Relaxed point defects in Cu2Al2Se3S (C2)

Each is one defect in a periodic cell, named by the atoms that it adds and removes. Nearby atoms may have rearranged, and its site needn't be the most stable one. Unless it was free, the lattice is the bulk crystal's, which may come from another functional.

Si in place of one S atom (Al32Cu32S15Se48Si, atomic moments summing to 1.2 μB), relaxed in r2SCAN:
128
Lattice="-14.6496 0 4.9304 -9.7205 -11.0376 -4.9378 9.7205 -11.0376 4.9378" pbc="T T T"
Al -9.094 -8.499 -3.097
Si -10.97 -9.875 -2.464
S -4.85 -6.896 -2.456
Al -6.61 -11.144 -1.892
Al -6.662 -5.637 -1.869
Al -12.814 -8.476 -1.848
Se -8.47 -12.526 -1.26
Se -8.509 -7.002 -1.271
Se -2.426 -15.295 -1.221
Se -14.746 -9.742 -1.202
Se -2.423 -4.21 -1.229
Cu -4.266 -13.812 -0.721
Cu -4.285 -8.278 -0.728
Cu -10.345 -11.152 -0.641
Se 0.027 -18.037 0.015
Se -6.095 -15.267 -0.01
Se -12.231 -12.525 0.016
Se -0.002 -12.519 -0.002
Se -18.278 -9.776 -0.008
Se -6.092 -9.757 -0.003
Se -12.221 -6.991 -0.015
Se -6.093 -4.231 0.001
Cu -1.829 -0.111 0.637
Cu -7.888 -19.317 0.729
Cu -13.989 -16.569 0.732
Cu -1.797 -16.593 0.747
Cu -20.067 -13.805 0.726
Cu -7.878 -13.804 0.733
Cu -14.024 -11.02 0.723
Cu -1.796 -11.039 0.731
Cu -7.891 -8.263 0.704
Cu -20.003 -8.23 0.71
Cu -13.989 -5.514 0.724
Cu -1.796 -5.518 0.734
Cu -7.911 -2.777 0.722
Se 2.429 -15.256 1.237
Se -9.766 -15.246 1.223
Se -15.856 -12.527 1.236
Se -3.662 -12.507 1.234
Se -21.808 -9.747 1.192
Se -9.757 -9.733 1.23
Se 2.422 -9.745 1.237
Se -15.862 -6.97 1.236
Se -3.665 -6.984 1.234
Se -9.764 -4.254 1.216
Se -3.688 -18.026 1.262
Se -3.71 -1.475 1.259
Al -11.652 -8.376 1.839
Al -5.533 -16.67 1.863
Al -11.64 -13.92 1.884
Al 0.551 -13.919 1.87
Al -17.712 -11.162 1.861
Al -5.527 -11.153 1.864
Al 0.555 -8.392 1.867
Al -17.72 -5.615 1.869
Al -5.538 -5.64 1.866
Al -11.619 -2.889 1.855
Al 0.568 -2.891 1.858
Al -5.581 -0.1 1.894
S -7.342 -17.933 2.456
S -13.431 -15.202 2.468
S -1.235 -15.201 2.47
S -19.488 -12.455 2.47
S -7.329 -12.422 2.464
S 4.86 -12.422 2.476
S -13.427 -9.672 2.463
S -1.235 -9.673 2.469
S -7.33 -6.921 2.462
S 4.859 -6.919 2.476
S -13.41 -4.165 2.46
S -1.234 -4.148 2.47
S -7.351 -1.417 2.459
Al -15.194 -2.885 3.042
Al -9.121 -16.653 3.057
Al -15.225 -13.924 3.071
Al -3.025 -13.919 3.064
Al -9.125 -11.15 3.064
Al 3.056 -11.152 3.069
Al -15.222 -8.393 3.055
Al -3.027 -8.393 3.065
Al -9.127 -5.644 3.058
Al 3.066 -5.639 3.067
Al -3.034 -2.89 3.074
Al -9.129 -0.126 3.064
Se -10.981 -18.012 3.691
Se -4.899 -15.259 3.696
Se -10.993 -12.501 3.699
Se 1.193 -12.51 3.699
Se -17.083 -9.751 3.693
Se -4.891 -9.749 3.698
Se 7.285 -9.734 3.702
Se -10.986 -7.007 3.693
Se 1.197 -6.988 3.7
Se -4.901 -4.238 3.704
Se -10.985 -1.492 3.69
Cu -6.819 -19.264 4.221
Cu -12.843 -16.554 4.208
Cu -0.661 -16.594 4.194
Cu -6.747 -13.786 4.201
Cu 5.425 -13.8 4.214
Cu -12.85 -11.032 4.203
Cu -0.659 -11.038 4.21
Cu -6.747 -8.28 4.202
Cu 5.434 -8.259 4.235
Cu -12.836 -5.53 4.198
Cu -0.657 -5.519 4.205
Cu -6.759 -2.767 4.205
Se -8.558 -15.259 4.93
Se -2.464 -12.519 4.932
Se -8.559 -9.752 4.931
Se 3.626 -9.758 4.935
Se -14.653 -6.996 4.926
Se -2.463 -6.996 4.935
Se -8.559 -4.25 4.93
Se -14.606 -1.497 4.905
Cu -10.355 -13.787 5.669
Cu -4.254 -11.035 5.668
Cu -10.357 -8.28 5.668
Se -6.126 -12.5 6.166
Se -0.035 -9.747 6.172
Se -6.133 -7.002 6.171
Se -12.216 -4.238 6.158
Al -7.995 -11.151 6.798
Al -1.9 -8.395 6.806
Al -7.996 -5.643 6.804
S -3.694 -9.673 7.407
Al -5.472 -8.378 8.02
Cu -3.085 -11.02 9.149

Si in place of one S atom (Al32Cu32S15Se48Si, charge +1, atomic moments summing to 0.6 μB), relaxed in r2SCAN:
128
Lattice="-14.6496 0 4.9304 -9.7205 -11.0376 -4.9378 9.7205 -11.0376 4.9378" pbc="T T T"
Al -9.054 -8.463 -3.071
Si -10.963 -9.863 -2.475
S -4.844 -6.889 -2.458
Al -6.584 -11.137 -1.889
Al -6.64 -5.614 -1.872
Al -12.824 -8.448 -1.824
Se -8.462 -12.528 -1.292
Se -2.428 -15.291 -1.222
Se -14.749 -9.731 -1.198
Se -8.496 -6.973 -1.248
Cu -4.268 -13.811 -0.713
Cu -4.28 -8.272 -0.728
Cu -10.345 -11.235 -0.649
Se 0.021 -18.027 0.039
Se -6.102 -15.261 -0.01
Se -12.258 -12.526 0.009
Se -0.004 -12.509 -0.002
Se -18.276 -9.772 -0.006
Se -6.093 -9.747 -0.001
Se -12.22 -6.964 -0.011
Se -0.003 -6.991 -0.002
Se -6.087 -4.223 0.008
Cu -7.892 -19.31 0.736
Cu -13.994 -16.58 0.741
Cu -1.802 -16.574 0.746
Cu -20.064 -13.808 0.726
Cu -7.89 -13.789 0.719
Cu -14.041 -11.02 0.728
Cu -1.796 -11.03 0.734
Cu -7.901 -8.267 0.713
Cu -19.994 -8.219 0.705
Cu -14.002 -5.501 0.722
Cu -1.797 -5.519 0.729
Cu -7.907 -2.773 0.721
Cu -1.819 -0.169 0.673
Se -9.771 -15.241 1.228
Se 2.434 -15.241 1.239
Se -15.863 -12.53 1.237
Se -3.661 -12.501 1.236
Se -21.8 -9.739 1.195
Se -9.788 -9.73 1.165
Se 2.42 -9.741 1.238
Se -15.863 -6.963 1.241
Se -3.663 -6.983 1.236
Se -9.76 -4.245 1.227
Se -3.683 -18.021 1.263
Se -3.723 -1.485 1.272
Al -11.671 -8.371 1.836
Al 0.567 -2.921 1.841
Al -5.543 -16.658 1.87
Al -11.641 -13.918 1.893
Al 0.551 -13.906 1.87
Al -17.712 -11.158 1.864
Al -5.521 -11.143 1.866
Al 0.552 -8.39 1.868
Al -17.718 -5.606 1.864
Al -5.537 -5.647 1.867
Al -11.62 -2.882 1.854
Al -5.594 -0.092 1.897
S -7.347 -17.924 2.458
S -13.435 -15.205 2.469
S -1.234 -15.191 2.472
S -19.483 -12.461 2.469
S -7.331 -12.415 2.452
S 4.858 -12.417 2.482
S -13.437 -9.669 2.459
S -1.235 -9.67 2.472
S -7.329 -6.928 2.466
S 4.857 -6.929 2.484
S -13.407 -4.165 2.459
S -1.236 -4.161 2.473
S -7.35 -1.419 2.465
Al -9.124 -11.141 3.042
Al -15.194 -2.889 3.031
Al -9.122 -16.642 3.065
Al -15.226 -13.919 3.077
Al -3.023 -13.907 3.068
Al 3.053 -11.142 3.074
Al -15.226 -8.385 3.061
Al -3.023 -8.39 3.068
Al -9.123 -5.647 3.061
Al 3.063 -5.645 3.071
Al -3.042 -2.916 3.076
Al -9.128 -0.123 3.065
Se -10.982 -18.004 3.69
Se -4.902 -15.246 3.695
Se -10.992 -12.483 3.693
Se 1.195 -12.504 3.701
Se -17.082 -9.747 3.693
Se -4.889 -9.744 3.702
Se -10.981 -7.016 3.687
Se 1.194 -6.989 3.703
Se -4.91 -4.253 3.711
Se -17.071 -4.207 3.698
Se -10.978 -1.492 3.693
Se 7.308 -9.743 3.765
Cu -6.825 -19.252 4.227
Cu -0.655 -16.572 4.202
Cu -12.841 -16.548 4.218
Cu -6.748 -13.771 4.198
Cu 5.432 -13.792 4.218
Cu -12.854 -11.021 4.203
Cu -0.654 -11.03 4.212
Cu -6.745 -8.281 4.21
Cu 5.444 -8.262 4.237
Cu -12.832 -5.54 4.193
Cu -0.655 -5.522 4.215
Cu -6.761 -2.772 4.208
Se -8.558 -15.242 4.93
Se -2.462 -12.508 4.935
Se -8.561 -9.751 4.931
Se 3.625 -9.747 4.942
Se -2.465 -6.993 4.938
Se -8.558 -4.257 4.935
Se -14.593 -1.508 4.902
Cu -10.35 -13.772 5.667
Cu -4.25 -11.026 5.674
Cu -10.357 -8.28 5.672
Se -6.128 -12.486 6.168
Se -0.037 -9.743 6.178
Se -6.136 -7.014 6.191
Se -12.207 -4.252 6.155
Al -7.996 -11.147 6.817
Al -1.899 -8.39 6.805
Al -8 -5.649 6.809
S -3.687 -9.673 7.418
Al -5.459 -8.383 8.038
Cu -3.076 -11.024 9.155

Fe in place of one Al atom (Al11Cu12FeS6Se18, charge -1, atomic moments summing to 3.7 μB), loosely relaxed in r2SCAN:
48
Lattice="3.6279 -8.2782 4.936 3.6279 8.2782 4.936 -4.9292 0 9.8682" pbc="T T T"
Se 1.191 -1.451 3.695
Se 1.231 4.054 3.73
Cu -0.695 0.011 4.194
Se 3.608 1.263 4.941
Cu 1.847 -2.761 5.63
Cu 1.835 2.793 5.68
Se -0.031 1.288 6.173
Fe 4.157 -5.672 6.815
Al 4.193 -0.125 6.799
Al 4.191 5.424 6.803
S 2.321 -6.947 7.406
S 2.399 -1.404 7.4
S 2.411 4.136 7.427
Al 0.585 -5.679 8.007
Al 0.612 -0.123 7.997
Al 0.601 5.395 8.005
Se -1.256 -1.471 8.631
Se 4.84 1.283 8.623
Se -1.258 4.039 8.639
Cu 2.988 -2.789 9.129
Cu -3.091 0.031 9.161
Cu 2.998 2.766 9.157
Se 1.156 -4.256 9.868
Se 1.196 1.27 9.862
Se 1.153 6.791 9.879
Cu -0.635 -2.772 10.597
Cu 5.43 -0.014 10.607
Cu -0.607 2.734 10.605
Se 3.575 -1.495 11.107
Se -2.446 1.283 11.111
Se 3.595 4.055 11.127
Al 1.726 -5.641 11.74
Al 1.721 -0.131 11.739
Al 1.722 5.393 11.745
S -0.069 -6.908 12.336
S -0.059 -1.413 12.337
S -0.074 4.134 12.334
Al -1.859 -5.601 12.939
Al -1.856 -0.116 12.903
Al -1.883 5.399 12.965
Se 2.318 1.281 13.576
Cu 0.477 -2.781 14.075
Cu 0.457 2.759 14.071
Se -1.32 -4.232 14.776
Se -1.284 6.821 14.805
Cu 2.98 0.001 15.54
Se 1.128 -1.479 16.043
Se 1.109 4.053 16.021

Fe in place of one Al atom (Al11Cu12FeS6Se18, charge +1, atomic moments summing to 3.7 μB), loosely relaxed in r2SCAN:
48
Lattice="3.6279 -8.2782 4.936 3.6279 8.2782 4.936 -4.9292 0 9.8682" pbc="T T T"
Se 1.196 -1.464 3.694
Se 1.202 4.038 3.703
Cu -0.685 -0.01 4.203
Se 3.628 -4.224 4.935
Se 3.625 1.29 4.937
Cu 1.849 -2.75 5.638
Cu 1.831 2.774 5.66
Se -0.034 1.286 6.173
Fe 4.174 -5.665 6.8
Al 4.186 -0.104 6.81
Al 4.189 5.4 6.8
S 2.379 -6.952 7.409
S 2.405 -1.408 7.414
S 2.39 4.125 7.411
Al 0.602 -5.654 7.993
Al 0.597 -0.129 7.998
Al 0.599 5.407 8.009
Se -1.267 -1.483 8.647
Se -1.285 4.06 8.64
Se 4.819 1.295 8.651
Cu 2.978 -2.797 9.156
Cu -3.104 -0.002 9.167
Cu 2.961 2.766 9.156
Se 1.164 -4.252 9.869
Se 1.166 1.279 9.864
Se 1.152 6.802 9.882
Cu -0.622 -2.78 10.6
Cu 5.446 -0.012 10.621
Cu -0.622 2.733 10.57
Se 3.591 -1.48 11.101
Se -2.468 1.285 11.091
Se 3.607 4.06 11.105
Al 1.719 -5.646 11.747
Al 1.728 -0.113 11.741
Al 1.72 5.394 11.743
S -0.063 -1.401 12.328
S -0.078 4.111 12.326
S -0.074 -6.92 12.351
Al -1.869 -5.624 12.936
Al -1.854 -0.113 12.933
Al -1.872 5.403 12.936
Se 2.355 1.284 13.577
Cu 0.468 -2.756 14.083
Cu 0.497 2.756 14.062
Se -1.298 6.804 14.802
Cu 2.983 -0.001 15.542
Se 1.12 -1.462 16.04
Se 1.127 4.046 16.03

Fe in place of one Al atom (Al11Cu12FeS6Se18, charge +3, atomic moments summing to 2 μB), loosely relaxed in r2SCAN:
48
Lattice="3.6279 -8.2782 4.936 3.6279 8.2782 4.936 -4.9292 0 9.8682" pbc="T T T"
Se 1.192 -1.464 3.716
Se 1.196 4.023 3.711
Cu -0.686 -0.013 4.204
Se 3.633 1.305 4.95
Se 3.632 -4.22 4.955
Cu 1.854 -2.759 5.641
Cu 1.823 2.763 5.672
Se -0.041 1.286 6.163
Fe 4.174 -5.675 6.807
Al 4.197 -0.108 6.82
Al 4.201 5.405 6.803
S 2.38 -6.952 7.412
S 2.409 -1.418 7.412
S 2.395 4.13 7.402
Al 0.589 -5.632 7.981
Al 0.597 -0.13 7.991
Al 0.594 5.408 7.997
Se -1.27 -1.485 8.646
Se -1.291 4.064 8.628
Se 4.809 1.296 8.663
Cu 2.932 2.76 9.15
Cu 2.985 -2.801 9.163
Cu -3.105 0.004 9.16
Se 1.162 -4.24 9.86
Se 1.156 1.276 9.866
Se 1.146 6.813 9.871
Cu -0.628 2.732 10.545
Cu -0.614 -2.772 10.59
Cu 5.461 -0.006 10.617
Se 3.596 -1.468 11.089
Se -2.472 1.287 11.089
Se 3.598 4.067 11.079
Al 1.714 -5.642 11.741
Al 1.719 -0.116 11.744
Al 1.714 5.398 11.739
S -0.076 -6.93 12.348
S -0.072 -1.409 12.335
S -0.071 4.085 12.319
Al -1.871 -5.635 12.946
Al -1.849 5.389 12.936
Al -1.848 -0.11 12.955
Se 2.354 1.292 13.578
Cu 0.467 -2.756 14.094
Cu 0.502 2.766 14.083
Se -1.294 6.811 14.803
Cu 2.978 -0.001 15.526
Se 1.135 -1.474 16.041
Se 1.148 4.05 16.043

Fe in place of one Al atom (Al11Cu12FeS6Se18, charge -3, atomic moments summing to 2.2 μB), loosely relaxed in r2SCAN:
48
Lattice="3.6279 -8.2782 4.936 3.6279 8.2782 4.936 -4.9292 0 9.8682" pbc="T T T"
Al 1.89 0.766 3.255
Se 1.228 -1.529 3.755
Se 1.247 4.006 3.752
Cu -0.622 0.006 4.222
Se 3.697 -4.35 5.03
Se 3.598 1.303 4.959
Cu 1.94 -2.86 5.672
Cu 1.886 2.846 5.762
Se -0.01 1.289 6.217
Al 4.181 -0.131 6.76
Al 4.234 5.448 6.826
Fe 4.315 -5.9 6.952
S 2.34 -6.997 7.416
S 2.413 -1.424 7.406
S 2.46 4.163 7.49
Al 0.612 -5.756 7.996
Al 0.627 -0.149 8.021
Al 0.627 5.401 8.008
Se -1.219 -1.536 8.615
Se 4.886 1.256 8.595
Se -1.209 4.026 8.63
Cu 3.04 -2.803 9.132
Cu -3.062 -0.012 9.06
Cu 3.046 2.715 9.163
Se 1.189 -4.292 9.838
Se 1.259 1.219 9.87
Se 1.139 6.783 9.906
Cu 5.468 -0.02 10.593
Cu -0.529 2.753 10.591
Cu -0.535 -2.766 10.65
Se -2.295 1.212 10.93
Se 3.626 -1.501 11.108
Se 3.614 4.016 11.134
Al 1.736 -5.638 11.738
Al 1.732 5.354 11.731
Al 1.671 -0.258 11.762
S -0.069 -6.906 12.29
S -0.066 4.123 12.349
S -0.064 -1.412 12.359
Al -1.816 -5.573 12.994
Al -1.907 5.379 12.99
Se 2.306 1.258 13.547
Cu 0.438 -2.837 14.007
Cu 0.472 2.763 14.101
Se -1.243 6.816 14.804
Cu 2.932 -0.013 15.517
Se 1.107 -1.518 16.04
Se 1.146 4.057 16.048

Fe in place of one Al atom (Al11Cu12FeS6Se18, charge -2, atomic moments summing to 2.8 μB), loosely relaxed in r2SCAN:
48
Lattice="3.6279 -8.2782 4.936 3.6279 8.2782 4.936 -4.9292 0 9.8682" pbc="T T T"
Se 1.189 -1.434 3.689
Se 1.205 4.049 3.731
Cu -0.72 0.014 4.201
Se 3.596 1.256 4.938
Cu 1.855 -2.762 5.61
Cu 1.832 2.817 5.674
Se -0.029 1.288 6.178
Fe 4.15 -5.654 6.817
Al 4.198 -0.131 6.792
Al 4.191 5.441 6.801
S 2.35 -6.948 7.409
S 2.396 -1.405 7.392
S 2.418 4.142 7.434
Al 0.618 -5.719 7.999
Al 0.617 -0.125 7.995
Al 0.6 5.393 8.007
Se -1.247 -1.481 8.62
Se 4.85 1.277 8.615
Se -1.25 4.034 8.641
Cu 3.004 -2.768 9.129
Cu -3.07 0.037 9.16
Cu 3.012 2.762 9.156
Se 1.164 -4.263 9.859
Se 1.204 1.269 9.861
Se 1.143 6.776 9.891
Cu -0.626 -2.781 10.59
Cu 5.434 -0.006 10.621
Cu -0.621 2.715 10.62
Se 3.572 -1.487 11.119
Se -2.473 1.29 11.1
Se 3.604 4.046 11.134
Al 1.724 -5.641 11.738
Al 1.719 -0.127 11.746
Al 1.723 5.371 11.746
S -0.074 -6.901 12.335
S -0.053 -1.413 12.328
S -0.08 4.131 12.337
Al -1.858 -0.097 12.861
Al -1.853 -5.568 12.962
Al -1.911 5.378 12.996
Se 2.307 1.285 13.582
Cu 0.463 -2.791 14.058
Cu 0.439 2.756 14.077
Se -1.305 -4.225 14.787
Se -1.278 6.834 14.803
Cu 2.967 -0.002 15.546
Se 1.127 -1.496 16.049
Se 1.101 4.059 16.016

Fe in place of one Al atom (Al11Cu12FeS6Se18, atomic moments summing to 4.6 μB), loosely relaxed in r2SCAN:
48
Lattice="3.6279 -8.2782 4.936 3.6279 8.2782 4.936 -4.9292 0 9.8682" pbc="T T T"
Se 1.199 -1.466 3.694
Se 1.208 4.044 3.709
Cu -0.684 -0.009 4.202
Se 3.619 1.279 4.938
Cu 1.847 -2.758 5.642
Cu 1.826 2.776 5.669
Se -0.037 1.284 6.173
Fe 4.165 -5.665 6.805
Al 4.19 -0.116 6.804
Al 4.188 5.407 6.8
S 2.357 -6.945 7.417
S 2.402 -1.403 7.407
S 2.398 4.128 7.411
Al 0.593 -5.66 8.004
Al 0.606 -0.125 7.999
Al 0.6 5.399 8.006
Se -1.258 -1.477 8.636
Se 4.83 1.288 8.636
Se -1.268 4.049 8.636
Cu 2.981 -2.784 9.146
Cu -3.099 0.011 9.153
Cu 2.975 2.766 9.151
Se 1.159 -4.25 9.87
Se 1.176 1.275 9.866
Se 1.151 6.794 9.88
Cu -0.635 -2.774 10.6
Cu 5.444 -0.005 10.616
Cu -0.622 2.736 10.59
Se 3.585 -1.482 11.108
Se -2.472 1.285 11.099
Se 3.599 4.053 11.114
Al 1.723 -5.64 11.741
Al 1.721 -0.123 11.74
Al 1.723 5.394 11.743
S -0.07 -6.91 12.341
S -0.066 -1.405 12.332
S -0.074 4.121 12.331
Al -1.864 -5.62 12.938
Al -1.856 -0.115 12.922
Al -1.871 5.398 12.947
Se 2.342 1.281 13.575
Cu 0.482 -2.761 14.078
Cu 0.485 2.759 14.066
Se -1.303 -4.227 14.793
Se -1.292 6.81 14.803
Cu 2.981 0.003 15.543
Se 1.125 -1.47 16.046
Se 1.117 4.048 16.032

Fe in place of one Al atom (Al11Cu12FeS6Se18, charge +2, atomic moments summing to 2.8 μB), loosely relaxed in r2SCAN:
48
Lattice="3.6279 -8.2782 4.936 3.6279 8.2782 4.936 -4.9292 0 9.8682" pbc="T T T"
Se 1.195 -1.462 3.701
Se 1.193 4.027 3.701
Cu -0.681 -0.008 4.193
Se 3.623 -4.228 4.936
Se 3.627 1.307 4.941
Cu 1.857 -2.748 5.637
Cu 1.827 2.777 5.666
Se -0.039 1.287 6.163
Fe 4.175 -5.674 6.795
Al 4.189 -0.098 6.815
Al 4.195 5.394 6.804
S 2.375 -6.949 7.402
S 2.408 -1.407 7.413
S 2.392 4.124 7.416
Al 0.591 -5.643 7.987
Al 0.597 -0.122 7.996
Al 0.598 5.406 8.006
Se -1.291 4.064 8.639
Se -1.268 -1.482 8.652
Se 4.812 1.29 8.667
Cu 2.974 -2.802 9.161
Cu -3.108 -0.008 9.165
Cu 2.954 2.763 9.165
Se 1.163 -4.254 9.867
Se 1.165 1.276 9.866
Se 1.153 6.813 9.878
Cu -0.608 -2.771 10.596
Cu 5.449 -0.019 10.624
Cu -0.623 2.731 10.553
Se 3.591 -1.48 11.099
Se -2.467 1.288 11.081
Se 3.611 4.07 11.096
Al 1.728 -0.11 11.745
Al 1.722 5.398 11.742
Al 1.718 -5.646 11.75
S -0.068 -1.397 12.335
S -0.072 4.101 12.314
S -0.072 -6.931 12.351
Al -1.874 -5.638 12.938
Al -1.854 -0.102 12.944
Al -1.862 5.391 12.931
Se 2.355 1.291 13.583
Cu 0.461 -2.759 14.089
Cu 0.499 2.768 14.067
Se -1.3 6.797 14.802
Cu 2.977 -0.009 15.536
Se 1.122 -1.467 16.036
Se 1.144 4.047 16.038

Cr in place of one Al atom (Al11CrCu12S6Se18, charge +3, atomic moments summing to 1.7 μB), loosely relaxed in r2SCAN:
48
Lattice="3.6279 -8.2782 4.936 3.6279 8.2782 4.936 -4.9292 0 9.8682" pbc="T T T"
Se 1.212 -1.475 3.707
Se 1.203 4.031 3.691
Cu -0.668 -0.026 4.177
Se 3.623 1.284 4.956
Cu 1.855 -2.774 5.645
Cu 1.828 2.757 5.654
Se -0.026 1.271 6.146
Cr 4.155 -5.694 6.81
Al 4.187 -0.12 6.839
Al 4.198 5.413 6.798
S 2.338 -6.94 7.426
S 2.399 -1.42 7.419
S 2.405 4.112 7.389
Al 0.547 -5.621 8.01
Al 0.604 -0.126 7.994
Al 0.607 5.398 7.995
Se -1.276 4.057 8.641
Se -1.277 -1.463 8.661
Se 4.806 1.312 8.667
Cu -3.112 0.01 9.142
Cu 2.979 -2.799 9.162
Cu 2.935 2.771 9.163
Se 1.162 -4.238 9.875
Se 1.161 1.276 9.872
Se 1.155 6.821 9.857
Cu -0.635 -2.784 10.59
Cu 5.455 0.013 10.613
Cu -0.609 2.749 10.58
Se 3.612 -1.481 11.081
Se -2.468 1.294 11.088
Se 3.594 4.072 11.096
Al 1.735 -5.644 11.74
Al 1.729 -0.139 11.734
Al 1.72 5.431 11.739
S -0.071 -6.92 12.339
S -0.068 -1.427 12.329
S -0.067 4.114 12.33
Al -1.866 -5.632 12.929
Al -1.84 -0.127 12.942
Al -1.851 5.417 12.939
Se 2.32 1.273 13.583
Cu 0.496 -2.747 14.096
Cu 0.468 2.747 14.082
Se -1.284 -4.228 14.824
Se -1.298 6.822 14.807
Cu 2.991 -0.005 15.533
Se 1.127 -1.463 16.041
Se 1.13 4.045 16.02

Cr in place of one Al atom (Al11CrCu12S6Se18, charge +1, atomic moments summing to 1.7 μB), relaxed in r2SCAN:
48
Lattice="3.6279 -8.2782 4.936 3.6279 8.2782 4.936 -4.9292 0 9.8682" pbc="T T T"
Se 1.205 -1.471 3.699
Se 1.207 4.032 3.692
Cu -0.672 -0.017 4.198
Se 3.624 1.286 4.948
Cu 1.851 -2.761 5.642
Cu 1.818 2.77 5.659
Se -0.041 1.284 6.168
Cr 4.151 -5.698 6.807
Al 4.191 -0.109 6.817
Al 4.192 5.397 6.799
S 2.333 -6.957 7.431
S 2.407 -1.409 7.411
S 2.39 4.125 7.397
Al 0.56 -5.634 8.01
Al 0.602 -0.128 7.995
Al 0.6 5.403 8.002
Se -1.265 -1.477 8.645
Se -1.278 4.055 8.636
Se 4.823 1.297 8.653
Cu 2.988 -2.797 9.147
Cu 2.958 2.775 9.147
Cu -3.099 0.012 9.161
Se 1.161 -4.24 9.87
Se 1.173 1.274 9.863
Se 1.152 6.808 9.871
Cu -0.633 -2.773 10.6
Cu 5.447 -0.001 10.62
Cu -0.607 2.74 10.572
Se 3.592 -1.482 11.093
Se -2.455 1.291 11.097
Se 3.6 4.062 11.103
Al 1.717 -5.641 11.74
Al 1.723 -0.12 11.738
Al 1.724 5.406 11.739
S -0.072 -6.918 12.347
S -0.065 -1.411 12.333
S -0.068 4.118 12.324
Al -1.868 -5.633 12.931
Al -1.84 -0.119 12.949
Al -1.851 5.405 12.933
Se 2.336 1.281 13.578
Cu 0.484 -2.755 14.086
Cu 0.485 2.764 14.067
Se -1.291 -4.226 14.811
Se -1.296 6.807 14.805
Cu 2.98 0.001 15.54
Se 1.125 -1.466 16.044
Se 1.126 4.047 16.035

Cr in place of one Al atom (Al11CrCu12S6Se18, charge -1, atomic moments summing to 3.3 μB), loosely relaxed in r2SCAN:
48
Lattice="3.6279 -8.2782 4.936 3.6279 8.2782 4.936 -4.9292 0 9.8682" pbc="T T T"
Se 1.197 -1.417 3.683
Se 1.245 4.002 3.779
Cu -0.699 0.025 4.211
Se 3.601 1.257 4.959
Cu 1.849 -2.768 5.607
Cu 1.851 2.781 5.746
Se -0.025 1.287 6.186
Cr 4.156 -5.766 6.812
Al 4.191 -0.15 6.801
Al 4.195 5.442 6.801
S 2.399 -1.434 7.395
S 2.208 -6.951 7.458
S 2.429 4.155 7.453
Al 0.508 -5.66 8.035
Al 0.623 -0.136 7.997
Al 0.607 5.404 8.004
Se -1.261 -1.458 8.637
Se 4.848 1.274 8.609
Se -1.251 4.048 8.629
Cu 3.011 -2.82 9.121
Cu -3.096 0.058 9.179
Cu 3.031 2.772 9.16
Se 1.243 1.26 9.847
Se 1.148 -4.248 9.876
Se 1.142 6.801 9.88
Cu -0.638 -2.766 10.596
Cu 5.43 0.008 10.613
Cu -0.504 2.783 10.564
Se 3.578 -1.499 11.098
Se -2.331 1.327 11.068
Se 3.586 4.069 11.135
Al 1.723 -5.645 11.74
Al 1.722 -0.135 11.738
Al 1.718 5.415 11.745
S -0.075 -6.914 12.325
S -0.064 -1.406 12.332
S -0.066 4.146 12.335
Al -1.869 -5.601 12.901
Al -1.844 -0.083 12.894
Al -1.895 5.373 12.975
Se 2.266 1.273 13.593
Cu 0.466 -2.797 14.054
Cu 0.423 2.764 14.071
Se -1.332 -4.242 14.721
Se -1.293 6.833 14.801
Cu 2.957 -0.015 15.544
Se 1.116 -1.513 16.046
Se 1.098 4.065 15.997

Cr in place of one Al atom (Al11CrCu12S6Se18, charge -3, atomic moments summing to 3.3 μB), loosely relaxed in r2SCAN:
48
Lattice="3.6279 -8.2782 4.936 3.6279 8.2782 4.936 -4.9292 0 9.8682" pbc="T T T"
Se 1.269 -1.498 3.774
Se 1.33 4.136 3.853
Cu -0.626 -0.075 4.278
Se 3.639 1.303 4.967
Cu 1.91 -2.967 5.813
Cu 1.849 2.783 5.756
Se -0.045 1.314 6.205
Al 4.202 -0.113 6.809
Al 4.202 5.466 6.841
Cr 3.838 -5.538 6.985
S 2.267 -7.266 7.401
S 2.4 -1.354 7.416
S 2.401 4.21 7.446
Al 1.123 -5.399 7.858
Al 0.612 -0.107 8.02
Al 0.572 5.462 8.003
Cu 2.691 -3.561 8.18
Se -1.248 -1.475 8.635
Se 4.851 1.288 8.633
Se -1.217 4.038 8.705
Cu 2.939 2.718 9.078
Cu -3.038 0.084 9.234
Se 1.152 1.284 9.883
Se 1.11 6.816 9.913
Se 1.064 -4.212 10.034
Cu 5.321 -0.193 10.54
Cu -0.701 -2.711 10.705
Cu -0.664 2.717 10.691
Se 3.488 4.034 11.027
Se 3.447 -1.592 11.065
Se -2.569 1.375 11.195
Al 1.71 5.391 11.732
Al 1.694 -5.61 11.802
Al 1.802 -0.051 11.807
S -0.054 -1.285 12.35
S -0.07 -6.944 12.357
S -0.062 4.149 12.365
Al -1.833 -5.59 12.928
Al -1.888 -0.046 12.915
Al -1.844 5.427 12.998
Se 2.505 1.433 13.501
Cu 0.547 -2.716 13.998
Cu 0.553 2.709 14.042
Se -1.218 -4.192 14.662
Se -1.23 6.855 14.824
Cu 2.929 0.103 15.456
Se 1.071 4.055 16.016
Se 1.142 -1.458 16.054
